Relaxed point defects in Y2ZnGe3 (Pnma)

Each is one defect in a periodic cell, named by the atoms that it adds and removes. Nearby atoms may have rearranged, and its site needn't be the most stable one. Unless it was free, the lattice is the bulk crystal's, which may come from another functional.

One Y vacancy (Ge48Y31Zn16), relaxed in r2SCAN:
95
Lattice="6.7245 -8.3595 0 13.4489 0 0 13.4489 -16.719 17.8804" pbc="T T T"
Ge 8.385 -7.315 0.642
Ge 15.151 -7.315 0.63
Ge 8.406 -3.134 0.629
Ge 15.13 -3.136 0.629
Zn 7.061 -5.216 1.1
Zn 13.791 -5.233 1.075
Zn 13.786 -1.054 1.1
Zn 7.066 -1.036 1.075
Y 4.59 -3.134 1.443
Y 11.315 -3.135 1.443
Y 11.287 -7.315 1.459
Y 18.074 -7.315 1.467
Ge 10.138 -9.424 3.261
Ge 12.637 -9.404 3.332
Ge 16.873 -9.403 3.254
Ge 10.138 -5.205 3.261
Ge 12.637 -5.225 3.332
Ge 16.873 -5.226 3.254
Ge 19.378 -9.43 3.361
Ge 5.93 -5.199 3.361
Y 14.783 -11.49 3.586
Y 21.507 -11.499 3.586
Y 8.05 -7.315 3.631
Y 14.787 -7.315 3.579
Y 11.43 -7.315 5.347
Y 11.421 -11.495 5.375
Y 18.146 -11.493 5.375
Y 18.126 -7.315 5.358
Ge 22.725 -13.564 5.606
Ge 16.001 -9.424 5.606
Ge 9.257 -9.332 5.624
Ge 9.257 -5.297 5.624
Ge 13.512 -13.681 5.735
Ge 20.226 -13.574 5.69
Ge 13.501 -9.415 5.69
Ge 20.236 -9.307 5.735
Y 14.68 -11.515 7.501
Y 21.404 -11.474 7.501
Y 14.711 -7.315 7.492
Zn 17.087 -13.659 7.866
Zn 23.883 -13.587 7.858
Zn 17.158 -9.401 7.858
Zn 10.362 -9.329 7.866
Ge 18.556 -15.674 8.291
Ge 25.229 -15.674 8.307
Ge 11.737 -11.472 8.319
Ge 18.462 -11.516 8.319
Ge 15.125 -13.586 9.534
Ge 8.4 -9.403 9.534
Ge 21.856 -13.578 9.583
Ge 15.131 -9.41 9.583
Zn 16.439 -15.674 9.851
Zn 23.192 -15.674 10.021
Zn 9.736 -11.485 10.049
Zn 16.461 -11.504 10.049
Y 18.911 -17.756 10.384
Y 25.669 -17.764 10.379
Y 12.22 -13.584 10.379
Y 18.911 -13.592 10.384
Ge 13.404 -15.674 12.171
Ge 17.605 -15.674 12.231
Ge 20.114 -15.674 12.199
Ge 13.407 -11.493 12.182
Ge 20.131 -11.496 12.182
Ge 24.343 -15.674 12.267
Ge 10.903 -11.501 12.277
Ge 17.627 -11.487 12.277
Y 15.485 -17.759 12.48
Y 22.206 -17.759 12.522
Y 15.485 -13.589 12.48
Y 22.206 -13.589 12.522
Y 18.846 -17.76 14.297
Y 25.574 -17.763 14.298
Y 12.125 -13.585 14.298
Y 18.846 -13.588 14.297
Ge 20.988 -19.852 14.54
Ge 27.712 -19.856 14.54
Ge 14.262 -15.674 14.531
Ge 23.492 -19.859 14.63
Ge 16.768 -19.849 14.63
Ge 16.766 -15.674 14.611
Ge 20.986 -15.674 14.552
Ge 23.492 -15.674 14.632
Y 22.305 -21.951 16.425
Y 29.049 -21.942 16.428
Y 15.581 -17.756 16.425
Y 22.325 -17.766 16.428
Zn 19.844 -24.034 16.793
Zn 26.572 -24.034 16.816
Zn 26.569 -19.859 16.799
Zn 19.844 -19.848 16.799
Ge 18.504 -21.944 17.244
Ge 25.219 -21.947 17.248
Ge 18.494 -17.76 17.248
Ge 25.228 -17.763 17.244

One Zn vacancy (Ge48Y32Zn15), relaxed in r2SCAN:
95
Lattice="6.7245 -8.3595 0 13.4489 0 0 13.4489 -16.719 17.8804" pbc="T T T"
Ge 8.413 -7.315 0.633
Ge 15.134 -7.315 0.638
Ge 8.412 -3.138 0.629
Ge 15.136 -3.131 0.629
Zn 7.065 -5.226 1.077
Zn 13.789 -5.222 1.075
Zn 7.065 -1.048 1.075
Zn 13.789 -1.043 1.077
Y 11.309 -7.315 1.461
Y 18.037 -7.315 1.46
Y 4.585 -3.14 1.458
Y 11.309 -3.13 1.458
Ge 10.134 -9.41 3.251
Ge 12.642 -9.411 3.329
Ge 16.865 -9.4 3.262
Ge 19.375 -9.399 3.345
Ge 5.926 -5.23 3.345
Ge 10.134 -5.219 3.251
Ge 12.642 -5.218 3.329
Ge 16.865 -5.229 3.262
Y 14.782 -11.495 3.582
Y 21.506 -11.494 3.582
Y 8.061 -7.315 3.593
Y 14.777 -7.315 3.583
Y 11.418 -11.507 5.374
Y 18.142 -11.481 5.374
Y 11.425 -7.315 5.369
Y 18.145 -7.315 5.373
Ge 16.01 -13.574 5.615
Ge 22.73 -13.59 5.622
Ge 9.286 -9.415 5.615
Ge 16.005 -9.399 5.622
Ge 13.505 -13.604 5.714
Ge 20.22 -13.575 5.682
Ge 13.496 -9.413 5.682
Ge 20.23 -9.384 5.714
Y 14.662 -11.481 7.498
Y 21.386 -11.508 7.498
Y 14.606 -7.315 7.477
Y 8.083 -7.315 7.585
Zn 17.131 -13.583 7.881
Zn 23.852 -13.61 7.903
Zn 10.406 -9.405 7.881
Zn 17.128 -9.379 7.903
Ge 18.435 -15.674 8.286
Ge 25.257 -15.674 8.307
Ge 11.748 -11.503 8.314
Ge 18.473 -11.485 8.314
Ge 15.226 -13.552 9.584
Ge 21.79 -13.623 9.572
Ge 8.501 -9.436 9.584
Ge 15.066 -9.366 9.572
Zn 23.209 -15.674 9.981
Zn 9.719 -11.569 10.023
Zn 16.444 -11.419 10.023
Y 25.777 -17.761 10.358
Y 18.818 -17.735 10.401
Y 12.328 -13.587 10.358
Y 18.818 -13.613 10.401
Ge 13.415 -15.674 12.196
Ge 17.538 -15.674 12.18
Ge 20.061 -15.674 12.226
Ge 24.355 -15.674 12.244
Ge 13.401 -11.476 12.176
Ge 20.125 -11.513 12.176
Ge 24.341 -19.826 12.269
Ge 10.892 -11.522 12.269
Y 15.491 -17.784 12.515
Y 22.189 -17.737 12.511
Y 15.491 -13.564 12.515
Y 22.189 -13.611 12.511
Y 18.837 -17.762 14.301
Y 25.576 -17.761 14.298
Y 12.127 -13.587 14.298
Y 18.837 -13.586 14.301
Ge 27.706 -19.861 14.54
Ge 20.981 -19.847 14.54
Ge 16.767 -19.868 14.629
Ge 23.491 -19.839 14.629
Ge 14.267 -15.674 14.554
Ge 16.772 -15.674 14.6
Ge 20.983 -15.674 14.558
Ge 23.491 -15.674 14.615
Y 22.324 -21.949 16.419
Y 29.042 -21.947 16.428
Y 15.6 -17.759 16.419
Y 22.318 -17.76 16.428
Zn 19.844 -24.034 16.809
Zn 26.564 -24.034 16.813
Zn 19.841 -19.855 16.804
Zn 26.565 -19.853 16.804
Ge 18.495 -21.945 17.252
Ge 25.22 -21.942 17.255
Ge 18.496 -17.765 17.255
Ge 25.219 -17.763 17.252

One Ge vacancy (Ge47Y32Zn16), relaxed in r2SCAN:
95
Lattice="6.7245 -8.3595 0 13.4489 0 0 13.4489 -16.719 17.8804" pbc="T T T"
Ge 8.385 -7.315 0.619
Ge 15.163 -7.315 0.625
Ge 8.425 -3.124 0.615
Ge 15.15 -3.146 0.615
Zn 7.079 -5.208 1.075
Zn 13.795 -5.233 1.053
Zn 13.804 -1.062 1.075
Zn 7.07 -1.036 1.053
Y 11.287 -7.315 1.448
Y 18.082 -7.315 1.424
Y 4.588 -3.137 1.437
Y 11.312 -3.132 1.437
Ge 16.86 -9.399 3.234
Ge 16.86 -5.23 3.234
Ge 10.13 -9.406 3.262
Ge 12.64 -9.401 3.323
Ge 19.367 -9.411 3.328
Ge 5.918 -5.218 3.328
Ge 10.13 -5.223 3.262
Ge 12.64 -5.228 3.323
Y 14.778 -11.492 3.57
Y 21.502 -11.496 3.57
Y 8.05 -7.315 3.572
Y 14.778 -7.315 3.568
Y 11.409 -11.488 5.365
Y 18.133 -11.5 5.365
Y 11.412 -7.315 5.379
Y 18.134 -7.315 5.356
Ge 15.995 -13.593 5.629
Ge 22.723 -13.578 5.593
Ge 9.271 -9.396 5.629
Ge 15.998 -9.411 5.593
Ge 13.488 -13.579 5.688
Ge 20.215 -13.587 5.689
Ge 13.49 -9.401 5.689
Ge 20.213 -9.409 5.688
Y 14.653 -11.495 7.494
Y 21.377 -11.493 7.494
Y 7.869 -7.315 7.521
Y 14.699 -7.315 7.49
Zn 23.86 -13.577 7.845
Zn 17.136 -9.412 7.845
Zn 17.107 -13.614 7.92
Zn 10.383 -9.374 7.92
Ge 18.507 -15.674 8.328
Ge 25.167 -15.674 8.307
Ge 11.731 -11.482 8.322
Ge 18.456 -11.507 8.322
Ge 15.06 -13.604 9.612
Ge 21.867 -13.574 9.554
Ge 8.336 -9.384 9.612
Ge 15.142 -9.414 9.554
Zn 16.469 -15.674 10.031
Zn 9.704 -11.455 10.042
Zn 16.429 -11.533 10.042
Zn 23.135 -15.674 10.116
Y 18.981 -17.774 10.412
Y 25.587 -17.774 10.392
Y 12.138 -13.574 10.392
Y 18.981 -13.574 10.412
Ge 20.131 -15.674 12.196
Ge 24.526 -15.674 12.235
Ge 13.418 -11.552 12.185
Ge 20.142 -11.436 12.185
Ge 17.634 -15.674 12.282
Ge 10.893 -11.476 12.269
Ge 17.617 -11.513 12.269
Y 22.226 -17.749 12.516
Y 22.226 -13.599 12.516
Y 15.521 -17.774 12.552
Y 15.521 -13.574 12.552
Y 18.852 -17.759 14.31
Y 25.605 -17.772 14.277
Ge 14.255 -15.674 14.269
Y 12.156 -13.576 14.277
Y 18.852 -13.589 14.31
Ge 27.729 -19.867 14.55
Ge 21.005 -19.84 14.55
Ge 23.513 -15.674 14.524
Ge 16.794 -19.858 14.635
Ge 23.519 -19.85 14.635
Ge 16.764 -15.674 14.638
Ge 20.992 -15.674 14.551
Y 22.295 -21.96 16.407
Y 29.098 -21.965 16.406
Y 15.57 -17.747 16.407
Y 22.373 -17.743 16.406
Zn 13.161 -15.674 16.651
Zn 26.578 -24.034 16.815
Zn 26.574 -19.879 16.797
Zn 19.85 -19.829 16.797
Ge 18.548 -21.955 17.231
Ge 25.272 -17.752 17.231
Ge 25.208 -21.95 17.255
Ge 18.483 -17.758 17.255
